Relaxed point defects in Er2ScAs3 (Immm)

Each is one defect in a periodic cell, named by the atoms that it adds and removes. Nearby atoms may have rearranged, and its site needn't be the most stable one. Unless it was free, the lattice is the bulk crystal's, which may come from another functional.

One interstitial H atom (As6Er4HSc2), relaxed in r2SCAN+rVV10 with the lattice free:
13
Lattice="2.0061 -2.7858 -5.9256 -2.006 2.874 -5.9675 4.0161 5.6627 -0.0418" pbc="T T T"
Er 2.028 2.871 -9.947
Er 0.038 0.076 -7.97
As 0.048 2.861 -7.886
As 4.063 2.917 -7.772
As 2.051 -0.012 -5.968
As 2.061 5.652 -5.995
Sc -1.892 2.8 -5.937
Sc 1.99 2.807 -5.937
As 4.064 2.814 -4.079
Er 0.077 -0.018 -3.988
As 0.049 2.815 -4.031
H 2.058 4.793 -3.2
Er 2.065 2.78 -2.009
